Relaxed surfaces of TaNbAs2 (Imm2)

Miller indices refer to the conventional cell with roughly a = 3.4 Å, b = 3.4 Å, c = 11.7 Å. A slab's termination, or an adsorbate's site, needn't be the most stable one. Unless it was free, the lattice is the bulk crystal's, which may come from another functional.

A (001) slab (6 As, 3 Nb and 3 Ta atoms), relaxed in r2SCAN+rVV10 with the first 4 atoms held:
12
Lattice="3.4368 0 0 0 3.4488 0 0 0 30.4741" pbc="T T F"
As 1.718 1.724 13.297
Ta 0 0 14.257
As 0 1.724 16.212
Nb 1.718 0 17.177
As 0 0 7.344
Ta 1.718 1.724 8.381
As 1.718 0 10.338
Nb 0 1.724 11.33
As 0 0 19.14
Ta 1.718 1.724 20.111
As 1.718 0 22.083
Nb 0 1.724 22.87

A (013) slab (12 As, 6 Nb and 6 Ta atoms), relaxed in r2SCAN+rVV10 with the first 8 atoms held:
24
Lattice="3.4488 0 0 1.7244 7.7949 0 0 0 29.0821" pbc="T T F"
Ta 3.449 4.548 12.606
Nb 3.449 1.221 13.248
As 1.724 6.404 13.26
As 1.724 3.081 13.899
Ta 3.449 6.82 15.184
As 3.449 0.882 15.837
Nb 3.449 3.494 15.826
As 1.724 5.354 16.476
As 1.724 1.967 7.718
Ta 3.449 0.101 8.1
Nb 1.724 4.38 8.247
As 3.449 6.132 8.52
Ta 3.449 2.254 9.905
Nb 1.724 6.759 10.634
As 1.724 4.111 10.713
As 1.724 0.833 11.306
Ta 1.724 1.305 17.759
As 3.449 3.161 18.433
Nb 3.449 5.75 18.426
As 1.724 7.61 18.985
Ta 1.724 3.603 20.359
Nb 1.724 0.301 20.82
As 3.449 5.477 21.076
As 3.449 2.027 21.646

A (103) slab (12 As, 6 Nb and 6 Ta atoms), relaxed in r2SCAN+rVV10 with the first 8 atoms held:
24
Lattice="3.4368 0 0 -1.7184 7.8068 0 0 0 29.1175" pbc="T T F"
Nb 0 5.422 12.616
Ta 1.718 0.949 13.264
As 1.718 3.556 13.267
As 1.718 6.894 13.919
Nb 0 3.136 15.199
Ta 0 6.471 15.846
As 1.718 1.27 15.85
As 1.718 4.609 16.502
As 0 0.157 7.688
Nb 1.718 2.052 8.064
Ta 1.718 5.579 8.284
As 0 3.816 8.539
Nb 0 7.725 9.897
Ta 1.718 3.211 10.641
As 1.718 5.864 10.731
As 0 1.349 11.318
Nb 0 0.837 17.773
Ta 0 4.21 18.446
As 0 6.787 18.464
As 1.718 2.347 18.984
Nb 1.718 6.332 20.409
Ta 0 1.831 20.808
As 0 4.426 21.093
As 1.718 0.156 21.702

A (112) slab (14 As, 7 Nb and 7 Ta atoms), relaxed in r2SCAN+rVV10 with the first 12 atoms held:
28
Lattice="4.8688 0 0 0.0085 6.3333 0 0 0 28.7566" pbc="T T F"
As 4.852 2.638 11.948
As 3.639 5.797 11.945
Nb 1.196 0.354 12.316
Ta 2.417 3.524 12.317
As 2.409 1.702 14.195
As 1.196 4.861 14.192
Ta 4.843 2.588 14.564
Nb 3.63 5.752 14.563
As 4.835 0.766 16.443
As 3.622 3.925 16.44
Ta 2.4 1.653 16.812
Nb 1.187 4.816 16.811
As 3.574 1.318 7.328
As 0.121 4.522 7.334
Nb 1.19 2.23 7.903
Ta 2.54 5.389 7.978
As 1.221 0.395 9.702
As 2.412 3.543 9.72
Nb 3.654 1.283 10.024
Ta 4.853 4.466 10.018
As 1.162 2.986 18.647
As 2.451 6.16 18.606
Nb 3.604 3.872 19.141
Ta 4.856 0.705 19.165
Nb 1.187 2.899 21.123
Ta 2.262 6.124 21.052
As 3.591 2.013 21.204
As 4.739 5.21 21.228

A (105) slab (14 As, 7 Nb and 7 Ta atoms), relaxed in r2SCAN+rVV10 with the first 12 atoms held:
28
Lattice="3.4368 0 0 -1.7184 10.4175 0 0 0 27.1639" pbc="T T F"
Ta 1.718 4.707 11.321
As 0 2.741 11.494
Nb 0 9.201 11.803
As 1.718 7.232 11.971
Ta 1.718 1.853 13.257
As 1.718 10.304 13.43
Nb 0 6.346 13.738
As 1.718 4.377 13.907
Ta 0 9.416 15.193
As 1.718 7.45 15.366
Nb 0 3.492 15.674
As 1.718 1.523 15.843
As 0 8.379 7.425
As 0 2.358 7.631
Ta 1.718 10.239 7.678
Nb 1.718 4.165 8.433
Ta 1.718 7.662 9.365
As 0 5.711 9.534
Nb 1.718 1.711 9.722
As 1.718 10.15 10.127
As 1.718 4.642 17.224
Ta 0 6.599 17.197
Nb 0 0.719 17.634
As 0 9.127 17.84
Ta 0 3.652 18.847
As 1.718 1.814 19.358
Nb 1.718 7.95 19.37
As 0 6.067 19.812

A (015) slab (14 As, 7 Nb and 7 Ta atoms), relaxed in r2SCAN+rVV10 with the first 12 atoms held:
28
Lattice="3.4488 0 0 1.7244 10.3926 0 0 0 27.1598" pbc="T T F"
Nb 3.449 2.62 11.317
As 1.724 4.584 11.486
Ta 3.449 8.525 11.803
As 3.449 0.093 11.976
Nb 3.449 5.462 13.25
As 1.724 7.425 13.419
Ta 1.724 0.974 13.736
As 3.449 2.935 13.909
Nb 3.449 8.303 15.184
As 1.724 10.267 15.353
Ta 1.724 3.815 15.67
As 3.449 5.776 15.843
As 3.449 9.315 7.475
Nb 1.724 7.471 7.63
As 1.724 4.925 7.674
Ta 3.449 3.171 8.492
Nb 1.724 10.08 9.361
As 1.724 1.615 9.531
Ta 3.449 5.621 9.747
As 1.724 7.593 10.1
Nb 1.724 0.731 17.189
As 3.449 2.695 17.238
Ta 1.724 6.575 17.62
As 3.449 8.57 17.836
Nb 1.724 3.645 18.883
As 3.449 5.516 19.311
Ta 1.724 9.765 19.314
As 1.724 1.199 19.85

A (110) slab (24 As, 12 Nb and 12 Ta atoms), relaxed in r2SCAN+rVV10:
48
Lattice="4.8688 0 0 0 11.6936 0 0 0 29.5064" pbc="T T F"
As 0.239 4.986 7.211
Ta 2.727 5.773 7.787
As 3.548 1.941 8.524
As 1.266 7.832 8.477
Nb 1.181 3.071 8.724
Nb 3.65 8.633 8.856
As 0.09 10.792 9.633
Ta 4.849 5.892 9.827
Ta 2.541 0.018 9.973
As 2.376 4.887 10.054
As 1.213 1.934 11.063
Nb 3.647 2.883 11.054
Nb 1.207 8.768 11.051
As 3.658 7.78 11.181
Ta 4.856 11.655 12.22
As 4.855 4.865 12.325
As 2.419 10.699 12.322
Ta 2.419 5.85 12.403
As 3.645 1.925 13.501
Nb 1.21 2.908 13.527
As 1.172 7.812 13.534
Nb 3.609 8.754 13.577
As 4.86 10.723 14.703
Ta 2.423 11.682 14.745
As 2.393 4.876 14.804
Ta 4.83 5.835 14.762
Nb 3.643 2.907 15.93
As 1.211 1.965 15.972
As 3.607 7.772 16.005
Nb 1.173 8.755 15.98
Ta 4.833 0.003 17.104
As 4.833 4.852 17.184
As 2.398 10.712 17.181
Ta 2.396 5.808 17.286
As 3.594 1.933 18.325
As 1.17 7.78 18.443
Nb 1.176 2.921 18.455
Nb 3.605 8.729 18.452
Ta 4.711 5.865 19.534
As 0.007 10.734 19.453
Ta 2.403 0.045 19.68
As 2.293 4.945 19.874
Nb 3.602 2.786 20.651
Nb 1.202 8.918 20.783
As 1.117 1.985 21.029
As 3.704 7.788 20.983
Ta 4.525 11.62 21.72
As 2.145 10.833 22.296

A (114) slab (14 As, 7 Nb and 7 Ta atoms), relaxed in r2SCAN+rVV10 with the first 10 atoms held:
28
Lattice="4.8688 0 0 -2.4174 7.6086 0 0 0 27.6721" pbc="T T F"
Ta 2.417 1.376 11.806
As 3.639 3.657 12.121
Nb 1.204 4.399 12.739
As -0.009 6.688 13.062
Ta 2.426 7.426 13.677
As 1.196 2.099 13.992
Nb 3.63 2.841 14.61
As 2.417 5.131 14.933
Ta -0.017 5.868 15.547
As 3.622 0.541 15.863
As 0.104 4.197 7.424
Ta 2.547 4.383 8.25
As -1.223 6.764 8.259
Nb 1.272 7.42 9.053
As 2.415 2.042 9.239
Ta -0.035 2.971 9.899
As 1.235 5.188 10.3
Nb -1.217 5.97 10.829
As -0.027 0.651 11.181
Nb 1.202 1.294 16.521
As -0.001 3.594 16.717
Ta 2.425 4.24 17.497
As -1.312 6.601 17.714
Nb 1.109 7.265 18.319
As 2.286 1.884 19.004
Ta -0.234 2.883 19.066
Nb -1.28 5.274 19.818
As 1.164 5.026 19.98
